Relaxed surfaces of MoRhP (Pnma)

Miller indices refer to the conventional cell with roughly a = 6.0 Å, b = 3.8 Å, c = 7.0 Å. A slab's termination, or an adsorbate's site, needn't be the most stable one. Unless it was free, the lattice is the bulk crystal's, which may come from another functional.

A (210) slab with N added as an adsorbate (16 Mo, 1 N, 16 P and 16 Rh atoms), relaxed in RPBE with the first 28 atoms held:
49
Lattice="7.0648 0 0 0 9.9267 0 0 0 22.9148" pbc="T T F"
P 4.369 0.172 6.079
P 6.229 5.135 6.079
Mo 5.651 2.44 6.431
Mo 4.946 7.404 6.431
Rh 3.958 4.656 6.586
Rh 6.639 9.619 6.586
Rh 2.965 2.084 6.738
Rh 0.568 7.048 6.738
P 0.757 1.704 7.1
P 2.775 6.668 7.1
Mo 1.149 4.213 7.169
Mo 2.384 9.177 7.169
P 4.327 3.278 8.398
P 6.27 8.242 8.398
Mo 4.767 0.709 8.52
Mo 5.83 5.672 8.52
Rh 6.545 2.856 8.991
Rh 4.052 7.819 8.991
Rh 0.532 0.315 9.096
Rh 3 5.279 9.096
Mo 2.386 2.472 9.453
Mo 1.146 7.435 9.453
P 0.779 4.856 9.551
P 2.753 9.819 9.551
P 6.286 1.461 10.864
P 4.311 6.425 10.864
Mo 4.678 3.845 10.962
Mo 5.919 8.808 10.962
Rh 4.043 1.047 11.298
Rh 6.546 5.985 11.33
Rh 0.539 3.467 11.437
Rh 2.998 8.431 11.414
Mo 1.22 0.648 11.89
Mo 2.319 5.625 11.874
P 2.745 3.066 12.027
P 0.788 7.983 12.033
Mo 5.814 2.069 13.228
Mo 4.708 7.085 13.216
P 6.221 4.56 13.31
P 4.278 9.589 13.288
Rh 3.945 4.267 13.731
Rh 6.487 9.175 13.677
Rh 3.08 1.676 13.822
Rh 0.447 6.561 13.837
Mo 2.118 8.857 13.978
P 0.777 1.154 14.323
P 2.747 6.285 14.292
Mo 1.221 3.726 14.49
N 1.053 3.995 16.122

A (210) slab with N added as an adsorbate (16 Mo, 1 N, 16 P and 16 Rh atoms), relaxed in RPBE with the first 28 atoms held:
49
Lattice="7.0648 0 0 0 9.9267 0 0 0 22.9148" pbc="T T F"
P 4.369 0.172 6.079
P 6.229 5.135 6.079
Mo 5.651 2.44 6.431
Mo 4.946 7.404 6.431
Rh 3.958 4.656 6.586
Rh 6.639 9.619 6.586
Rh 2.965 2.084 6.738
Rh 0.568 7.048 6.738
P 0.757 1.704 7.1
P 2.775 6.668 7.1
Mo 1.149 4.213 7.169
Mo 2.384 9.177 7.169
P 4.327 3.278 8.398
P 6.27 8.242 8.398
Mo 4.767 0.709 8.52
Mo 5.83 5.672 8.52
Rh 6.545 2.856 8.991
Rh 4.052 7.819 8.991
Rh 0.532 0.315 9.096
Rh 3 5.279 9.096
Mo 2.386 2.472 9.453
Mo 1.146 7.435 9.453
P 0.779 4.856 9.551
P 2.753 9.819 9.551
P 6.286 1.461 10.864
P 4.311 6.425 10.864
Mo 4.678 3.845 10.962
Mo 5.919 8.808 10.962
Rh 4.09 1.041 11.316
Rh 6.536 6.008 11.287
Rh 0.516 3.454 11.445
Rh 3.025 8.44 11.428
Mo 1.204 0.657 11.92
Mo 2.32 5.635 11.869
P 2.729 3.033 12.047
P 0.805 8.006 12.007
P 6.215 4.713 13.257
Mo 4.683 7.024 13.259
P 4.329 9.555 13.302
Mo 5.996 2.166 13.39
Rh 4.034 4.208 13.69
Rh 6.525 9.167 13.683
Rh 3.113 1.612 13.82
Rh 0.443 6.6 13.828
Mo 2.233 8.672 14.028
Mo 1.279 3.859 14.068
P 2.706 6.109 14.371
P 1.026 0.812 14.488
N 0.235 2.282 14.907

A (210) slab with O added as an adsorbate (16 Mo, 1 O, 16 P and 16 Rh atoms), relaxed in RPBE with the first 28 atoms held:
49
Lattice="7.0648 0 0 0 9.9267 0 0 0 22.9148" pbc="T T F"
P 4.369 0.172 6.079
P 6.229 5.135 6.079
Mo 5.651 2.44 6.431
Mo 4.946 7.404 6.431
Rh 3.958 4.656 6.586
Rh 6.639 9.619 6.586
Rh 2.965 2.084 6.738
Rh 0.568 7.048 6.738
P 0.757 1.704 7.1
P 2.775 6.668 7.1
Mo 1.149 4.213 7.169
Mo 2.384 9.177 7.169
P 4.327 3.278 8.398
P 6.27 8.242 8.398
Mo 4.767 0.709 8.52
Mo 5.83 5.672 8.52
Rh 6.545 2.856 8.991
Rh 4.052 7.819 8.991
Rh 0.532 0.315 9.096
Rh 3 5.279 9.096
Mo 2.386 2.472 9.453
Mo 1.146 7.435 9.453
P 0.779 4.856 9.551
P 2.753 9.819 9.551
P 6.286 1.461 10.864
P 4.311 6.425 10.864
Mo 4.678 3.845 10.962
Mo 5.919 8.808 10.962
Rh 4.047 1.046 11.305
Rh 6.547 5.986 11.328
Rh 2.997 8.433 11.412
Rh 0.534 3.464 11.452
Mo 1.218 0.646 11.887
Mo 2.323 5.623 11.879
P 2.744 3.071 12.016
P 0.789 7.98 12.031
Mo 5.838 2.057 13.237
Mo 4.708 7.096 13.214
P 6.23 4.551 13.297
P 4.281 9.601 13.292
Rh 3.944 4.271 13.732
Rh 6.492 9.156 13.676
Rh 3.061 1.693 13.819
Rh 0.468 6.543 13.834
Mo 2.127 8.857 13.979
P 0.779 1.137 14.326
P 2.765 6.305 14.299
Mo 1.209 3.686 14.441
O 1.012 3.995 16.091

A (210) slab (16 Mo, 16 P and 16 Rh atoms), relaxed in RPBE with the first 28 atoms held:
48
Lattice="7.0648 0 0 0 9.9267 0 0 0 22.9148" pbc="T T F"
P 4.369 0.172 6.079
P 6.229 5.135 6.079
Mo 5.651 2.44 6.431
Mo 4.946 7.404 6.431
Rh 3.958 4.656 6.586
Rh 6.639 9.619 6.586
Rh 2.965 2.084 6.738
Rh 0.568 7.048 6.738
P 0.757 1.704 7.1
P 2.775 6.668 7.1
Mo 1.149 4.213 7.169
Mo 2.384 9.177 7.169
P 4.327 3.278 8.398
P 6.27 8.242 8.398
Mo 4.767 0.709 8.52
Mo 5.83 5.672 8.52
Rh 6.545 2.856 8.991
Rh 4.052 7.819 8.991
Rh 0.532 0.315 9.096
Rh 3 5.279 9.096
Mo 2.386 2.472 9.453
Mo 1.146 7.435 9.453
P 0.779 4.856 9.551
P 2.753 9.819 9.551
P 6.286 1.461 10.864
P 4.311 6.425 10.864
Mo 4.678 3.845 10.962
Mo 5.919 8.808 10.962
Rh 4.064 1.039 11.318
Rh 6.532 6.002 11.319
Rh 0.52 3.462 11.424
Rh 3.013 8.425 11.424
Mo 1.235 0.644 11.895
Mo 2.297 5.608 11.895
P 2.737 3.041 12.017
P 0.795 8.003 12.016
Mo 5.915 2.104 13.246
Mo 4.681 7.068 13.246
P 6.31 4.612 13.314
P 4.287 9.576 13.314
Rh 4.102 4.233 13.677
Rh 6.495 9.196 13.677
Rh 3.106 1.663 13.829
Rh 0.426 6.626 13.83
Mo 1.416 3.88 13.986
Mo 2.115 8.843 13.985
P 0.837 1.182 14.336
P 2.695 6.145 14.336
